Relaxed crystal structures

Hf2BiH (P4/nmm), relaxed in r2SCAN+rVV10:
{"group": "P4/nmm", "origin": 2, "cell": {"a": 3.204, "c": 15.436}, "sites": [["H", "2a", 0.75, 0.25, 0], ["Hf", "2c", 0.25, 0.25, 0.0863], ["Hf", "2c", 0.25, 0.25, 0.7763], ["Bi", "2c", 0.25, 0.25, 0.3784]]}

Hf2HS (P4/nmm), relaxed in r2SCAN+rVV10:
{"group": "P4/nmm", "origin": 2, "cell": {"a": 3.416, "c": 10.298}, "sites": [["H", "2a", 0.75, 0.25, 0], ["Hf", "2c", 0.25, 0.25, 0.1176], ["Hf", "2c", 0.25, 0.25, 0.6859], ["S", "2c", 0.25, 0.25, 0.3928]]}

Ta2HS (P4/nmm), relaxed in r2SCAN+rVV10:
{"group": "P4/nmm", "origin": 2, "cell": {"a": 3.28, "c": 9.649}, "sites": [["H", "2a", 0.75, 0.25, 0], ["Ta", "2c", 0.25, 0.25, 0.1086], ["Ta", "2c", 0.25, 0.25, 0.7014], ["S", "2c", 0.25, 0.25, 0.3952]]}

Hf2HSe (P4/nmm), relaxed in r2SCAN+rVV10:
{"group": "P4/nmm", "origin": 2, "cell": {"a": 3.46, "c": 11.064}, "sites": [["H", "2a", 0.75, 0.25, 0], ["Hf", "2c", 0.25, 0.25, 0.1078], ["Hf", "2c", 0.25, 0.25, 0.7135], ["Se", "2c", 0.25, 0.25, 0.3822]]}

Zr2HSe (P4/nmm), relaxed in r2SCAN+rVV10:
{"group": "P4/nmm", "origin": 2, "cell": {"a": 3.667, "c": 9.84}, "sites": [["H", "2a", 0.75, 0.25, 0], ["Zr", "2c", 0.25, 0.25, 0.0925], ["Zr", "2c", 0.25, 0.25, 0.7073], ["Se", "2c", 0.25, 0.25, 0.3816]]}

Hf2TlH (P4/nmm), relaxed in r2SCAN:
{"group": "P4/nmm", "origin": 2, "cell": {"a": 3.187, "c": 14.336}, "sites": [["H", "2a", 0.75, 0.25, 0], ["Hf", "2c", 0.25, 0.25, 0.0946], ["Hf", "2c", 0.25, 0.25, 0.7587], ["Tl", "2c", 0.25, 0.25, 0.4115]]}

Zr2HTe (P4/nmm), relaxed in r2SCAN+rVV10:
{"group": "P4/nmm", "origin": 2, "cell": {"a": 3.753, "c": 10.754}, "sites": [["H", "2a", 0.75, 0.25, 0], ["Zr", "2c", 0.25, 0.25, 0.0835], ["Zr", "2c", 0.25, 0.25, 0.7411], ["Te", "2c", 0.25, 0.25, 0.3689]]}

Ti2HSe (P4/nmm), relaxed in r2SCAN+rVV10:
{"group": "P4/nmm", "origin": 2, "cell": {"a": 3.379, "c": 9.798}, "sites": [["H", "2a", 0.75, 0.25, 0], ["Ti", "2c", 0.25, 0.25, 0.0848], ["Ti", "2c", 0.25, 0.25, 0.7414], ["Se", "2c", 0.25, 0.25, 0.3572]]}

ZrTiHSe (P4/nmm), relaxed in r2SCAN+rVV10:
{"group": "P4/nmm", "origin": 2, "cell": {"a": 3.556, "c": 9.625}, "sites": [["H", "2a", 0.75, 0.25, 0], ["Ti", "2c", 0.25, 0.25, 0.0796], ["Zr", "2c", 0.25, 0.25, 0.7306], ["Se", "2c", 0.25, 0.25, 0.3664]]}

HfTiHSe (P4/nmm), relaxed in r2SCAN+rVV10:
{"group": "P4/nmm", "origin": 2, "cell": {"a": 3.333, "c": 11.076}, "sites": [["H", "2a", 0.75, 0.25, 0], ["Hf", "2c", 0.25, 0.25, 0.1144], ["Ti", "2c", 0.25, 0.25, 0.7141], ["Se", "2c", 0.25, 0.25, 0.3747]]}

Th2HSe (P4/nmm), relaxed in r2SCAN:
{"group": "P4/nmm", "origin": 2, "cell": {"a": 4.132, "c": 11.041}, "sites": [["H", "2a", 0.75, 0.25, 0], ["Th", "2c", 0.25, 0.25, 0.1051], ["Th", "2c", 0.25, 0.25, 0.6668], ["Se", "2c", 0.25, 0.25, 0.3854]]}

Ti2HgH (P4/nmm), relaxed in r2SCAN:
{"group": "P4/nmm", "origin": 2, "cell": {"a": 3.019, "c": 12.651}, "sites": [["H", "2a", 0.75, 0.25, 0], ["Ti", "2c", 0.25, 0.25, 0.0946], ["Ti", "2c", 0.25, 0.25, 0.7524], ["Hg", "2c", 0.25, 0.25, 0.408]]}

Sc2HTe (P4/nmm), relaxed in r2SCAN+rVV10:
{"group": "P4/nmm", "origin": 2, "cell": {"a": 3.957, "c": 9.762}, "sites": [["H", "2a", 0.75, 0.25, 0], ["Sc", "2c", 0.25, 0.25, 0.07], ["Sc", "2c", 0.25, 0.25, 0.7043], ["Te", "2c", 0.25, 0.25, 0.3693]]}

RbHfON (P4/nmm), relaxed in r2SCAN+rVV10:
{"group": "P4/nmm", "origin": 2, "cell": {"a": 4.074, "c": 8.601}, "sites": [["N", "2a", 0.75, 0.25, 0], ["Hf", "2c", 0.25, 0.25, 0.0845], ["O", "2c", 0.25, 0.25, 0.3059], ["Rb", "2c", 0.25, 0.25, 0.6364]]}

RbTaCO (P4/nmm), relaxed in r2SCAN:
{"group": "P4/nmm", "origin": 2, "cell": {"a": 4.098, "c": 8.381}, "sites": [["C", "2a", 0.75, 0.25, 0], ["Ta", "2c", 0.25, 0.25, 0.0751], ["O", "2c", 0.25, 0.25, 0.296], ["Rb", "2c", 0.25, 0.25, 0.6455]]}

KTiON (P4/nmm), relaxed in r2SCAN:
{"group": "P4/nmm", "origin": 2, "cell": {"a": 3.856, "c": 7.97}, "sites": [["N", "2a", 0.75, 0.25, 0], ["Ti", "2c", 0.25, 0.25, 0.0821], ["O", "2c", 0.25, 0.25, 0.3034], ["K", "2c", 0.25, 0.25, 0.6477]]}

RbTaN2 (P4/nmm), relaxed in r2SCAN+rVV10:
{"group": "P4/nmm", "origin": 2, "cell": {"a": 4.015, "c": 8.79}, "sites": [["N", "2a", 0.75, 0.25, 0], ["Ta", "2c", 0.25, 0.25, 0.0814], ["N", "2c", 0.25, 0.25, 0.2835], ["Rb", "2c", 0.25, 0.25, 0.6334]]}

RbHfON (R3m), relaxed in r2SCAN+rVV10:
{"group": "R3m", "cell": {"a": 3.276, "c": 19.699}, "sites": [["Rb", "3a", 0, 0, 0], ["Hf", "3a", 0, 0, 0.4974], ["O", "3a", 0, 0, 0.2261], ["N", "3a", 0, 0, 0.7817]]}

RbHfON (Pbca), relaxed in r2SCAN+rVV10:
{"group": "Pbca", "cell": {"a": 6.13, "b": 12.062, "c": 17.059}, "sites": [["Rb", "8c", 0.2166, 0.2353, 0.1796], ["Rb", "8c", 0.2617, -0.0035, 0.0618], ["Hf", "8c", 0.2322, 0.2322, 0.4361], ["Hf", "8c", 0.2665, 0.5126, 0.8093], ["N", "8c", 0.0426, 0.5196, 0.218], ["N", "8c", 0.0467, 0.7025, 0.008], ["O", "8c", 0.1488, 0.5869, 0.3985], ["O", "8c", 0.1872, 0.1714, 0.8416]]}
